Relaxed structures: P63mc InN(0001)A on R-3m Sb2Te3(0001)

4 cells of InN(0001)A on 3 of Sb2Te3(0001), with [2-1-10] along [10-10]; the film is strained by +4.7% and +4.7% in the plane and −4.1% along its normal. The learned potential PET-MAD placed the film on the substrate, for up to three pairs of terminations. DFT then relaxed up to 6 Å on each side of the interface, with the rest of the substrate held and the rest of the film rigid, and the same atoms of each slab alone.

The interface (32 In, 32 N, 18 Sb and 27 Te atoms), relaxed in r2SCAN+rVV10:
109
Lattice="0 7.4168 0 -6.4231 -3.7084 0 0 0 64" pbc="T T F"
Te -4.277 0 6.776
Te -6.418 3.709 6.776
Te -2.136 3.709 6.776
Sb -4.278 -2.469 8.467
Sb -6.419 1.239 8.467
Sb -2.137 1.239 8.467
Te -6.421 -1.234 10.44
Te -2.139 -1.234 10.44
Te -4.28 2.474 10.44
Sb -4.282 0 12.407
Sb 0 0 12.407
Sb -2.141 3.708 12.407
Te -4.282 -2.472 14.108
Te -2.141 1.236 14.108
Te 0 4.944 14.108
Te -2.141 -1.236 17.137
Te -4.282 2.472 17.137
Te 0 2.472 17.137
Sb -4.282 0 18.838
Sb 0 0 18.838
Sb -2.141 3.708 18.838
Te -4.282 -2.472 20.812
Te -2.141 1.236 20.812
Te 0 4.944 20.812
Sb -2.141 -1.236 22.786
Sb -4.282 2.472 22.786
Sb 0 2.472 22.786
Te -4.282 0 24.487
Te 0 0 24.487
Te -2.141 3.708 24.487
Te -4.282 -2.472 27.516
Te -2.141 1.236 27.516
Te 0 4.944 27.516
Sb -2.141 -1.236 29.217
Sb -4.282 2.472 29.217
Sb 0 2.472 29.217
Te -4.231 0.03 31.21
Te -0.064 0.027 31.195
Te -2.143 3.645 31.222
Sb -4.247 4.94 32.942
Sb -6.387 1.215 32.954
Sb -2.208 1.241 33.973
Te -6.184 -1.046 34.919
Te -2.18 5.85 34.901
Te -4.923 2.884 35.102
N -3.294 1.788 35.596
In -2.813 1.639 37.705
In -5.999 -0.244 37.821
In -2.755 5.356 37.81
In -5.961 3.473 37.865
N -4.888 -2.076 38.306
N -1.688 -0.181 38.264
N -4.936 1.589 38.337
N -1.721 3.483 38.277
In -4.9 -2.074 40.518
In -1.701 -0.198 40.488
In -4.913 1.613 40.523
In -1.712 3.482 40.49
N -5.996 -0.236 41.004
N -2.775 1.637 41.012
N -5.98 3.486 40.989
N -2.758 5.353 40.993
In -5.982 -0.221 43.202
In -2.771 1.633 43.202
In -5.982 3.488 43.202
In -2.771 5.342 43.202
N -4.912 -2.074 43.765
N -1.7 -0.22 43.765
N -4.912 1.634 43.765
N -1.7 3.488 43.765
In -4.913 -2.076 45.946
In -1.702 -0.221 45.946
In -4.913 1.633 45.946
In -1.702 3.487 45.946
N -5.984 -0.222 46.512
N -2.773 1.633 46.512
N -5.984 3.487 46.512
N -2.773 5.341 46.512
In -5.982 -0.221 48.692
In -2.771 1.633 48.692
In -5.982 3.488 48.692
In -2.771 5.342 48.692
N -4.912 -2.074 49.254
N -1.7 -0.22 49.254
N -4.912 1.634 49.254
N -1.7 3.488 49.254
In -4.913 -2.076 51.436
In -1.702 -0.221 51.436
In -4.913 1.633 51.436
In -1.702 3.487 51.436
N -5.984 -0.222 52.001
N -2.773 1.633 52.001
N -5.984 3.487 52.001
N -2.773 5.341 52.001
In -2.775 1.63 54.145
In -5.969 -0.252 54.184
In -5.969 3.512 54.179
In -2.808 5.338 54.18
N -4.915 -2.08 54.686
N -1.719 -0.197 54.725
N -4.884 1.632 54.724
N -1.72 3.458 54.723
In -4.917 -2.084 56.901
In -1.567 -0.464 56.865
In -5.182 1.631 56.867
In -1.575 3.711 56.866
N -5.97 -0.257 57.259
N -5.97 3.512 57.29
N -2.811 5.334 57.276

The strained slab of P63mc InN(0001)A alone (32 In and 32 N atoms), relaxed in r2SCAN+rVV10:
64
Lattice="0 7.4168 0 -6.4231 -3.7084 0 0 0 34.56" pbc="T T F"
N -0.634 1.629 6.849
In -6.095 -0.413 7.949
In -2.558 1.63 7.949
In -6.095 3.671 7.949
N -4.916 1.629 8.348
In -2.775 5.338 8.57
N -4.863 -2.079 8.758
N -1.731 -0.271 8.758
N -1.732 3.53 8.758
In -4.916 1.63 10.628
In -4.95 -2.079 10.916
In -1.688 -0.195 10.916
In -1.688 3.455 10.916
N -5.969 -0.193 11.392
N -2.811 1.63 11.392
N -5.968 3.453 11.392
N -2.775 5.338 11.393
In -5.987 -0.225 13.575
In -2.775 1.629 13.575
In -5.987 3.484 13.575
In -2.775 5.338 13.575
N -4.916 -2.078 14.137
N -1.704 -0.224 14.137
N -4.916 1.63 14.137
N -1.704 3.484 14.137
In -4.917 -2.08 16.319
In -1.706 -0.225 16.319
In -4.917 1.629 16.319
In -1.706 3.483 16.319
N -5.989 -0.226 16.884
N -2.777 1.628 16.884
N -5.989 3.483 16.884
N -2.777 5.337 16.884
In -5.987 -0.225 19.065
In -2.775 1.629 19.065
In -5.987 3.484 19.065
In -2.775 5.338 19.065
N -4.916 -2.078 19.627
N -1.704 -0.224 19.627
N -4.916 1.63 19.627
N -1.704 3.484 19.627
In -4.917 -2.08 21.808
In -1.706 -0.225 21.808
In -4.917 1.629 21.808
In -1.706 3.483 21.808
N -5.989 -0.226 22.374
N -2.777 1.628 22.374
N -5.989 3.483 22.374
N -2.777 5.337 22.374
In -2.779 1.626 24.518
In -5.973 -0.257 24.557
In -5.974 3.508 24.552
In -2.812 5.334 24.553
N -4.919 -2.084 25.059
N -1.723 -0.201 25.098
N -4.888 1.628 25.097
N -1.724 3.454 25.096
In -1.571 -0.468 27.238
In -5.186 1.627 27.24
In -1.579 3.707 27.239
In -4.921 -2.088 27.273
N -5.974 -0.261 27.632
N -2.815 5.33 27.649
N -5.974 3.508 27.663

The interface (32 In, 32 N, 18 Sb and 27 Te atoms), relaxed in r2SCAN+rVV10:
109
Lattice="0 7.4168 0 -6.4231 -3.7084 0 0 0 67.2" pbc="T T F"
Te -4.277 0 7.374
Te -6.418 3.709 7.374
Te -2.136 3.709 7.374
Sb -4.278 -2.469 9.065
Sb -6.419 1.239 9.065
Sb -2.137 1.239 9.065
Te -6.421 -1.234 11.037
Te -2.139 -1.234 11.037
Te -4.28 2.474 11.037
Sb -4.282 0 13.005
Sb 0 0 13.005
Sb -2.141 3.708 13.005
Te -4.282 -2.472 14.706
Te -2.141 1.236 14.706
Te 0 4.944 14.706
Te -2.141 -1.236 17.735
Te -4.282 2.472 17.735
Te 0 2.472 17.735
Sb -4.282 0 19.436
Sb 0 0 19.436
Sb -2.141 3.708 19.436
Te -4.282 -2.472 21.41
Te -2.141 1.236 21.41
Te 0 4.944 21.41
Sb -2.141 -1.236 23.384
Sb -4.282 2.472 23.384
Sb 0 2.472 23.384
Te -4.282 0 25.085
Te 0 0 25.085
Te -2.141 3.708 25.085
Te -4.282 -2.472 28.114
Te -2.141 1.236 28.114
Te 0 4.944 28.114
Sb -2.141 -1.236 29.815
Sb -4.282 2.472 29.815
Sb 0 2.472 29.815
Te -4.276 -0.009 31.796
Te -6.396 3.682 31.79
Te -2.16 3.737 31.776
Sb -4.404 -2.371 33.719
Sb -2.054 1.294 33.795
Sb -0.016 4.873 33.775
Te -2.125 -1.192 35.389
Te -4.239 2.436 35.374
Te -0.042 2.491 35.669
In -3.997 1.143 38.205
In -3.989 4.876 38.289
In -0.849 6.713 38.272
N -4.997 -0.697 38.467
N -1.921 1.084 38.523
N -5.11 3.019 38.57
N -1.914 4.92 38.567
In -5.162 -0.683 40.645
In -1.873 1.208 40.676
In -1.867 4.824 40.711
In -5.11 3.013 40.811
N -4.039 1.158 41.235
N -4.044 4.878 41.229
N -0.828 6.727 41.244
N -0.816 3.01 41.294
In -4.037 1.162 43.441
In -0.825 3.016 43.441
In -4.037 4.87 43.441
In -0.825 6.724 43.441
N -5.107 -0.693 44.006
N -1.896 1.161 44.006
N -5.107 3.016 44.006
N -1.896 4.87 44.006
In -5.106 -0.692 46.187
In -1.894 1.162 46.187
In -5.106 3.016 46.187
In -1.894 4.871 46.187
N -4.035 1.163 46.749
N -0.823 3.017 46.749
N -4.035 4.871 46.749
N -0.823 6.725 46.749
In -4.037 1.162 48.93
In -0.825 3.016 48.93
In -4.037 4.87 48.93
In -0.825 6.724 48.93
N -5.107 -0.693 49.496
N -1.896 1.161 49.496
N -5.107 3.016 49.496
N -1.896 4.87 49.496
In -5.106 -0.692 51.676
In -1.894 1.162 51.676
In -5.106 3.016 51.676
In -1.894 4.871 51.676
N -4.035 1.163 52.239
N -0.823 3.017 52.239
N -4.035 4.871 52.239
N -0.823 6.725 52.239
In -0.825 3.015 54.374
In -4.037 1.162 54.465
In -4.037 4.868 54.465
In -0.823 6.723 54.466
N -5.139 -0.692 54.845
N -1.88 1.189 54.846
N -5.107 3.015 54.808
N -1.879 4.842 54.845
In -5.089 -0.696 57.043
In -1.906 1.143 57.043
In -5.108 3.015 57.044
In -1.904 4.883 57.043
N -4.043 1.167 57.188
N -4.04 4.861 57.191
N -0.82 6.722 57.191
N -0.827 3.014 57.668
In -0.818 3 59.843

The strained slab of P63mc InN(0001)A alone (32 In and 32 N atoms), relaxed in r2SCAN+rVV10:
64
Lattice="0 7.4168 0 -6.4231 -3.7084 0 0 0 34.56" pbc="T T F"
In -4.011 1.134 6.502
In -4.013 4.901 6.5
In -0.851 6.727 6.501
N -5.006 -0.69 6.736
N -1.934 1.083 6.736
N -5.099 3.018 6.719
N -1.936 4.954 6.736
In -5.153 -0.691 8.889
In -1.861 1.209 8.889
In -1.862 4.825 8.889
In -5.099 3.017 9.011
N -4.031 1.167 9.441
N -4.031 4.868 9.441
N -0.813 6.725 9.441
N -0.817 3.018 9.502
In -4.029 1.163 11.649
In -0.817 3.017 11.649
In -4.029 4.871 11.649
In -0.817 6.725 11.649
N -5.1 -0.692 12.214
N -1.888 1.162 12.214
N -5.1 3.017 12.214
N -1.888 4.871 12.214
In -5.098 -0.691 14.394
In -1.886 1.163 14.394
In -5.098 3.018 14.394
In -1.886 4.872 14.394
N -4.027 1.164 14.957
N -0.815 3.018 14.957
N -4.027 4.872 14.957
N -0.815 6.727 14.957
In -4.029 1.163 17.138
In -0.817 3.017 17.138
In -4.029 4.871 17.138
In -0.817 6.725 17.138
N -5.1 -0.692 17.704
N -1.888 1.162 17.704
N -5.1 3.017 17.704
N -1.888 4.871 17.704
In -5.098 -0.691 19.884
In -1.886 1.163 19.884
In -5.098 3.018 19.884
In -1.886 4.872 19.884
N -4.027 1.164 20.447
N -0.815 3.018 20.447
N -4.027 4.872 20.447
N -0.815 6.727 20.447
In -0.817 3.016 22.581
In -4.029 1.163 22.673
In -4.029 4.869 22.673
In -0.815 6.724 22.674
N -5.099 3.016 23.015
N -5.131 -0.691 23.053
N -1.872 1.19 23.053
N -1.871 4.843 23.053
In -5.081 -0.695 25.25
In -1.898 1.144 25.25
In -5.1 3.016 25.252
In -1.896 4.884 25.251
N -4.036 1.168 25.396
N -4.032 4.862 25.399
N -0.812 6.723 25.399
N -0.819 3.015 25.876
In -0.81 3.001 28.051
